Relaxed structures: amorphous W60Ta40

A learned potential made each cell by melting and quenching, and DFT then relaxed it at 0 K.

A cell of the glass, with its volume free (40 Ta and 60 W atoms), relaxed in r2SCAN:
100
Lattice="11.9954 0 0 0 11.9954 0 0 0 11.9954" pbc="T T T"
Ta 8.308 2.921 0.196
Ta 3.649 9.813 0.287
W 3.95 4.78 0.397
Ta 9.049 11.926 0.442
Ta 8.832 7.185 0.46
Ta 5.856 7.695 0.46
Ta 1.8 0.364 0.701
W 2.972 7.361 0.897
W 11.131 1.685 1.102
Ta 6.465 10.402 1.09
W 1.172 5.625 1.157
Ta 10.505 4.733 1.586
W 6.504 1.035 1.719
W 3.739 2.221 1.671
Ta 11.787 7.972 1.729
W 1.235 3.181 1.834
W 9.155 9.549 1.999
Ta 11.429 11.048 1.974
W 5.941 3.587 2.178
W 7.812 5.391 2.326
W 4.083 11.708 2.42
W 5.159 6.261 2.584
W 8.761 2.616 2.741
Ta 1.897 9.95 2.791
W 6.987 8.194 3.007
W 4.485 9.06 3.093
Ta 3.206 4.697 3.342
W 9.719 7.17 3.33
W 2.365 7.312 3.436
W 9.134 0.003 3.451
Ta 1.517 0.829 3.476
Ta 11.297 2.632 3.711
W 0.172 5.546 3.721
W 6.449 11.183 3.757
W 4.371 2.059 4.429
W 9.394 4.694 4.401
Ta 0.072 8.607 4.617
Ta 7.124 1.803 4.677
W 5.927 4.417 4.723
W 8.872 9.208 4.753
W 1.758 3.26 4.938
W 11.293 11.454 4.875
Ta 3.445 11.348 4.992
Ta 7.544 6.649 5.267
Ta 4.523 6.784 5.316
W 9.71 1.786 5.612
Ta 5.932 9.437 5.647
W 1.571 6.041 5.886
W 2.905 8.757 5.899
Ta 11.369 4.323 6.129
W 10.57 7.059 6.109
W 5.672 0.273 6.246
W 8.386 11.286 6.161
W 0.433 1.602 6.274
W 3.695 4.28 6.345
W 8.033 3.756 6.424
W 10.564 9.657 6.872
Ta 1.287 10.878 6.91
W 5.674 2.761 7.077
W 3.097 1.582 7.424
W 6.015 5.531 7.481
Ta 8.108 8.453 7.492
W 0.653 8.067 7.56
W 4.074 10.811 7.619
Ta 10.678 0.235 7.748
W 7.934 1.259 7.789
Ta 9.059 5.669 7.802
W 2.938 6.419 8.05
Ta 5.226 8.123 7.97
W 1.529 3.763 8.068
Ta 10.419 3.094 8.258
Ta 6.715 10.721 8.312
W 11.908 5.673 8.664
Ta 2.727 9.064 9.031
W 5.071 1.102 9.142
Ta 0.712 1.375 9.113
Ta 4.446 4.143 9.278
Ta 10.117 7.759 9.344
W 0.013 10.088 9.266
W 9.284 10.797 9.286
Ta 7.343 3.4 9.418
Ta 7.184 6.725 9.755
Ta 2.579 11.583 9.959
W 9.631 1.598 10.211
W 5.179 10.054 10.239
W 4.299 6.893 10.345
W 1.147 7.639 10.43
Ta 9.398 4.935 10.497
W 2.013 5.176 10.588
Ta 7.104 0.476 10.695
Ta 2.75 2.467 10.793
Ta 7.853 9.396 10.836
Ta 11.836 3.451 10.949
W 11.536 11.959 11.045
W 5.52 2.702 11.538
W 11.305 6.367 11.458
W 10.491 9.409 11.58
W 4.557 0.285 11.811
W 6.532 5.131 11.768
W 1.07 9.785 11.946

A cell of the glass, with its volume free (40 Ta and 60 W atoms), relaxed in r2SCAN:
100
Lattice="12.0029 0 0 0 12.0029 0 0 0 12.0029" pbc="T T T"
Ta 7.658 2.75 0.013
Ta 10.453 1.209 0.084
W 5.438 9.888 0.156
W 0.32 5.529 0.251
W 4.951 3.778 0.386
Ta 5.747 7.037 0.428
W 2.981 5.736 0.527
W 7.794 11.985 0.543
W 10.513 8.346 0.581
W 3.272 1.524 0.703
Ta 0.865 2.85 0.959
W 10.107 3.721 1.337
W 7.869 9.46 1.252
W 3.388 8.244 1.442
W 0.916 0.04 1.476
W 10.321 11.088 1.558
W 5.703 1.775 2.024
W 6.981 4.374 2.012
Ta 8.217 6.838 2.101
Ta 0.862 9.402 2.136
Ta 3.784 10.997 2.158
W 11.085 6.439 2.475
W 8.303 1.715 2.575
W 5.647 8.575 2.843
Ta 6.454 11.308 2.83
W 10.864 1.684 2.893
Ta 4.869 5.979 2.878
Ta 3.509 3.623 2.959
W 0.27 4.059 3.099
W 10.032 9.065 3.078
Ta 1.864 6.132 3.244
W 1.581 1.629 3.487
Ta 9.293 4.3 3.81
Ta 8.92 11.428 4.142
W 4.193 1.164 4.203
Ta 3.124 8.311 4.24
Ta 2.228 10.912 4.315
Ta 11.62 11.39 4.252
W 7.563 9.052 4.478
Ta 0.158 8.151 4.601
Ta 6.516 3.328 4.706
W 7.076 5.97 4.66
W 9.573 7.01 4.684
W 4.97 10.377 4.808
W 11.661 5.388 5.201
Ta 9.057 1.862 5.376
W 6.547 0.548 5.535
W 11.554 2.66 5.51
Ta 4.173 5.223 5.529
Ta 1.937 3.699 5.59
Ta 5.387 7.651 5.825
W 9.871 9.558 5.993
W 1.697 0.829 6.092
W 9.043 4.688 6.505
Ta 1.778 6.603 6.481
Ta 0.889 9.901 6.519
W 7.929 7.411 6.737
W 11.222 0.193 6.846
Ta 4.554 2.509 6.769
W 3.969 11.811 6.847
W 3.532 9.3 6.977
W 6.491 10.009 7.13
Ta 10.991 7.325 7.252
W 7.309 2.529 7.414
Ta 8.63 11.747 7.574
W 6.284 5.118 7.678
W 11.801 4.707 7.796
W 10.084 2.527 7.87
W 3.122 4.315 8.128
W 3.839 6.979 8.061
Ta 1.058 2.332 8.249
W 5.947 0.482 8.427
W 11.141 10.056 8.542
W 8.788 8.946 8.592
W 1.582 11.492 8.69
W 8.899 6.293 8.939
Ta 6.213 7.718 9.123
Ta 1.628 8.805 9.12
W 4.436 10.343 9.291
W 8.559 3.812 9.436
W 10.955 0.603 9.452
W 3.554 1.198 9.488
W 5.613 3.006 9.64
Ta 1.589 5.995 9.723
Ta 8.163 1.171 9.934
Ta 11.068 7.647 10.102
Ta 7.024 10.491 10.094
W 4.518 5.406 10.172
Ta 11.359 3.464 10.4
Ta 3.743 7.972 10.709
W 2.468 3.602 10.794
W 9.572 10.497 10.78
Ta 1.18 1.112 10.892
Ta 7.045 5.325 10.864
W 8.205 7.979 11.128
W 0.043 10.52 11.253
W 5.401 0.565 11.353
Ta 2.716 10.61 11.52
Ta 9.668 5.589 11.564
W 1.228 7.959 11.87

A cell of the glass, with its volume free (40 Ta and 60 W atoms), relaxed in r2SCAN:
100
Lattice="12.0104 0 0 0 12.0104 0 0 0 12.0104" pbc="T T T"
Ta 1.777 8.353 0.04
Ta 11.262 3.157 0.333
W 0.396 5.859 0.322
Ta 1.651 1.16 0.475
W 0.268 10.344 0.809
Ta 9.383 6.081 0.946
W 7.886 11.863 1.046
W 6.776 4.56 1.163
W 1.845 3.871 1.343
Ta 6.122 9.704 1.328
Ta 10.796 0.378 1.518
Ta 9.365 9.477 1.583
W 3.252 10.709 1.627
W 4.322 5.081 1.728
W 4.078 7.914 1.659
W 9.116 2.791 1.773
W 11.689 7.869 2.001
Ta 3.527 1.932 2.289
W 1.972 6.412 2.306
Ta 6.786 7.109 2.413
Ta 5.657 0 2.686
W 0.292 2.406 2.94
Ta 11.357 4.97 2.927
W 1.107 11.886 3.009
W 1.894 9.12 3.126
Ta 7.006 2.392 3.34
W 8.391 4.944 3.448
W 8.775 0.169 3.51
Ta 9.584 7.365 3.547
W 7.804 9.693 3.785
Ta 11.049 10.003 3.878
Ta 5.621 4.708 4.024
Ta 4.979 9.268 4.069
Ta 2.561 4.338 4.192
W 9.774 2.941 4.339
W 3.838 6.781 4.271
W 3.48 11.531 4.369
W 4.577 2.146 4.645
Ta 0.474 6.904 4.761
W 1.939 1.631 4.978
W 7.181 6.991 5.047
Ta 11.125 0.719 5.184
W 6.175 11.894 5.299
W 0.304 3.739 5.453
W 1.248 11.038 5.721
W 10.033 5.642 5.802
Ta 2.538 8.739 5.773
W 8.225 1.425 6.039
W 8.945 10.985 6.009
Ta 9.633 8.402 6.052
Ta 7.7 4.216 6.194
W 6.938 9.365 6.382
W 5.084 5.11 6.724
W 4.897 7.68 6.704
Ta 5.722 2.451 6.932
W 4.413 10.3 6.885
Ta 10.235 2.881 6.98
Ta 2.516 6.09 6.983
W 3.599 0.686 7.065
Ta 2.784 3.2 7.096
W 0.462 8.158 7.196
W 11.223 10.451 7.43
Ta 7.538 6.861 7.645
Ta 0.592 1.371 7.681
W 6.684 11.786 7.819
Ta 0.119 4.855 7.91
W 1.827 10.97 8.294
Ta 9.659 0.294 8.448
W 9.144 4.836 8.493
Ta 10.419 7.394 8.562
W 8.684 9.631 8.645
Ta 7.882 2.269 8.921
Ta 2.989 8.615 8.92
W 6.106 9.033 9.031
W 6.409 4.416 9.206
W 3.368 4.475 9.324
Ta 4.894 6.61 9.272
W 4.456 11.217 9.387
W 5.2 1.832 9.508
W 10.728 2.757 9.584
W 1.193 6.655 9.749
W 2.655 1.412 9.761
Ta 0.211 9.437 9.85
W 8.228 6.698 10.209
Ta 7.116 11.571 10.446
W 0.044 0.48 10.451
W 1.242 3.607 10.507
Ta 10.815 5.339 10.455
W 2.348 10.861 10.961
Ta 9.908 10.75 11.05
W 8.535 3.954 11.191
W 9.279 1.336 11.262
W 4.524 9.06 11.267
W 10.699 7.979 11.39
W 7.74 8.897 11.429
W 3.916 3.174 11.627
W 3.148 5.967 11.566
W 5.943 6.836 11.834
Ta 4.595 0.25 11.945
Ta 6.589 2.173 11.995

A cell of the glass, with its volume free (40 Ta and 60 W atoms), relaxed in r2SCAN:
100
Lattice="12.0094 0 0 0 12.0094 0 0 0 12.0094" pbc="T T T"
Ta 5.005 11.943 0.072
Ta 10.47 2.924 0.337
W 11.954 5.635 0.332
Ta 7.569 10.738 0.393
W 3.127 2.614 0.794
W 2.582 5.572 0.822
W 0.642 10.251 0.999
W 7.735 1.347 1.059
W 5.161 4.7 1.097
Ta 10.307 7.893 1.232
Ta 10.029 11.865 1.433
Ta 5.541 9.046 1.539
W 7.748 3.885 1.556
Ta 0.453 0.967 1.86
W 7.711 6.534 1.948
Ta 2.632 8.401 1.977
Ta 3.25 11.258 2.175
Ta 5.172 2.073 2.25
Ta 0.813 3.908 2.307
Ta 10.298 5.155 2.508
W 8.34 9.226 2.581
W 0.34 7.158 2.746
W 4.669 6.743 2.768
W 9.828 2.254 2.868
Ta 6.031 11.515 3.01
Ta 3.499 4.323 3.192
Ta 11.133 9.788 3.203
Ta 2.373 1.709 3.518
W 8.648 11.583 3.727
W 7.205 2.062 3.774
W 6.182 4.564 3.756
Ta 4.354 9.108 4.126
W 1.571 10.458 4.132
W 6.818 7.282 4.245
Ta 9.593 7.419 4.346
W 11.451 0.3 4.477
W 8.737 4.516 4.48
Ta 2.377 6.867 4.497
W 11.523 2.961 4.768
W 11.729 5.6 5.026
W 6.9 9.892 4.995
W 3.899 11.606 4.977
Ta 4.373 2.395 5.314
W 1.949 4.029 5.323
Ta 9.053 1.626 5.469
Ta 0.219 8.434 5.668
W 4.464 5.075 5.873
W 10.217 10.358 5.889
Ta 6.339 0.507 6.147
W 1.607 1.366 6.078
W 6.975 3.365 6.172
Ta 7.257 6.006 6.513
W 4.993 7.657 6.498
Ta 2.903 9.337 6.659
W 11.043 1.246 7.015
Ta 8.119 8.515 6.951
W 2.038 6.332 7.1
W 0.794 10.923 7.143
Ta 9.595 4.024 7.263
W 3.764 0.417 7.476
W 8.317 11.266 7.47
Ta 0.335 3.841 7.609
Ta 11.191 6.506 7.597
W 5.596 10.007 7.626
Ta 2.859 3.41 7.987
Ta 5.333 2.55 8.131
W 10.584 9.077 8.192
W 8.076 1.839 8.27
W 4.438 5.661 8.461
W 1.145 8.378 8.559
Ta 6.93 4.523 8.739
Ta 1.195 0.983 8.889
W 10.504 11.546 8.935
Ta 6.261 7.526 9.078
W 3.626 8.127 9.146
Ta 8.756 6.5 9.184
Ta 6.258 0.045 9.376
W 3.292 10.832 9.421
Ta 10.688 2.277 9.476
W 8.09 9.65 9.582
W 1.652 5.789 9.768
W 10.999 4.827 9.905
W 3.75 1.621 10.028
W 0.643 10.267 10.193
Ta 10.981 7.545 10.405
W 8.521 3.531 10.524
W 3.912 4.24 10.629
W 5.621 9.626 10.633
W 8.824 0.568 10.756
Ta 1.153 3.155 11.06
W 6.647 5.516 11.21
W 11.593 0.487 11.327
W 10.178 10.001 11.325
W 6.007 2.603 11.37
W 4.473 7.19 11.647
W 1.401 7.78 11.628
Ta 2.186 0.282 11.66
W 7.813 8.039 11.661
W 3.183 9.695 11.72
W 9.316 5.657 11.901

A cell of the glass, with its volume free (40 Ta and 60 W atoms), relaxed in r2SCAN:
100
Lattice="12.0203 0 0 0 12.0203 0 0 0 12.0203" pbc="T T T"
W 4.957 2.334 0.18
W 6.402 4.911 0.391
Ta 11.838 8.728 0.455
Ta 10.598 3.65 0.561
W 10.249 0.488 0.7
Ta 8.837 9.539 0.822
W 4.263 11.328 0.768
W 1.097 11.792 0.949
W 7.826 2.275 0.993
Ta 9.641 6.606 1.22
Ta 3.544 5.024 1.349
Ta 0.498 5.7 1.603
Ta 4.141 8.355 1.707
Ta 0.642 2.454 1.92
Ta 6.803 7.221 1.979
Ta 3.258 1.848 2.077
W 1.774 9.599 2.05
W 5.869 0.679 2.288
W 8.248 4.38 2.34
W 6.305 10.031 2.408
W 5.473 3.519 2.649
Ta 11.046 10.702 2.585
W 8.377 11.724 2.585
Ta 10.028 1.994 2.892
W 2.142 7.172 3.094
W 11.176 7.932 3.109
W 10.846 4.666 3.28
Ta 3.582 11.23 3.356
W 2.017 4.444 3.663
Ta 4.668 6.19 3.731
W 7.489 1.974 3.865
W 8.869 9.35 3.856
W 8.881 6.291 4.032
Ta 0.822 11.935 4.192
W 2.449 1.906 4.64
Ta 4.059 8.745 4.636
W 6.671 4.74 4.66
W 0.24 6.198 4.83
W 1.294 9.131 4.788
W 6.247 11.05 4.844
W 5.109 1.473 4.868
Ta 11.904 2.766 4.875
Ta 6.932 8 5.075
Ta 10.118 0.464 5.212
Ta 9.085 3.515 5.248
Ta 4.048 4.058 5.38
W 10.872 9.976 5.517
W 2.635 6.422 5.928
W 3.257 11.318 5.948
Ta 9.787 7.639 6.029
Ta 7.827 1.169 6.416
W 8.281 10.287 6.563
W 1.353 3.917 6.66
W 10.821 4.908 6.741
W 7.91 5.737 6.722
Ta 5.161 6.646 6.781
Ta 0.872 0.99 7.003
W 5.589 9.619 6.997
W 3.467 1.901 7.073
Ta 6.064 3.282 7.228
W 0.445 7.656 7.177
W 3.027 8.782 7.277
W 0.785 10.357 7.272
W 5.552 0.136 7.456
W 10.644 2.301 7.507
W 3.684 4.468 8.095
W 7.637 7.969 8.112
Ta 10.321 11.867 8.115
Ta 10.253 9.26 8.252
Ta 8.563 3.671 8.389
Ta 3.098 11.367 8.677
Ta 9.995 6.411 8.76
Ta 7.662 0.662 9.012
Ta 1.126 5.531 9.038
W 3.272 6.943 9.143
W 1.696 2.604 9.203
Ta 6.255 5.627 9.294
Ta 5.207 8.701 9.394
W 4.409 1.943 9.452
Ta 11.132 3.879 9.632
Ta 0.565 8.381 9.743
W 7.763 10.009 9.799
W 0.678 11.122 9.903
W 5.248 11.606 10.334
Ta 6.72 2.953 10.382
Ta 9.378 1.91 10.557
W 3.768 4.439 10.669
W 9.766 8.129 10.749
W 10.145 10.968 10.682
W 12.012 1.446 10.941
W 8.713 4.866 11.061
W 7.362 7.389 11.096
W 2.714 0.913 11.223
W 11.445 6.082 11.201
Ta 2.844 9.632 11.231
W 4.805 6.947 11.507
W 1.305 3.94 11.561
W 2.088 6.809 11.686
W 5.968 9.435 11.932
W 7.395 11.999 11.851
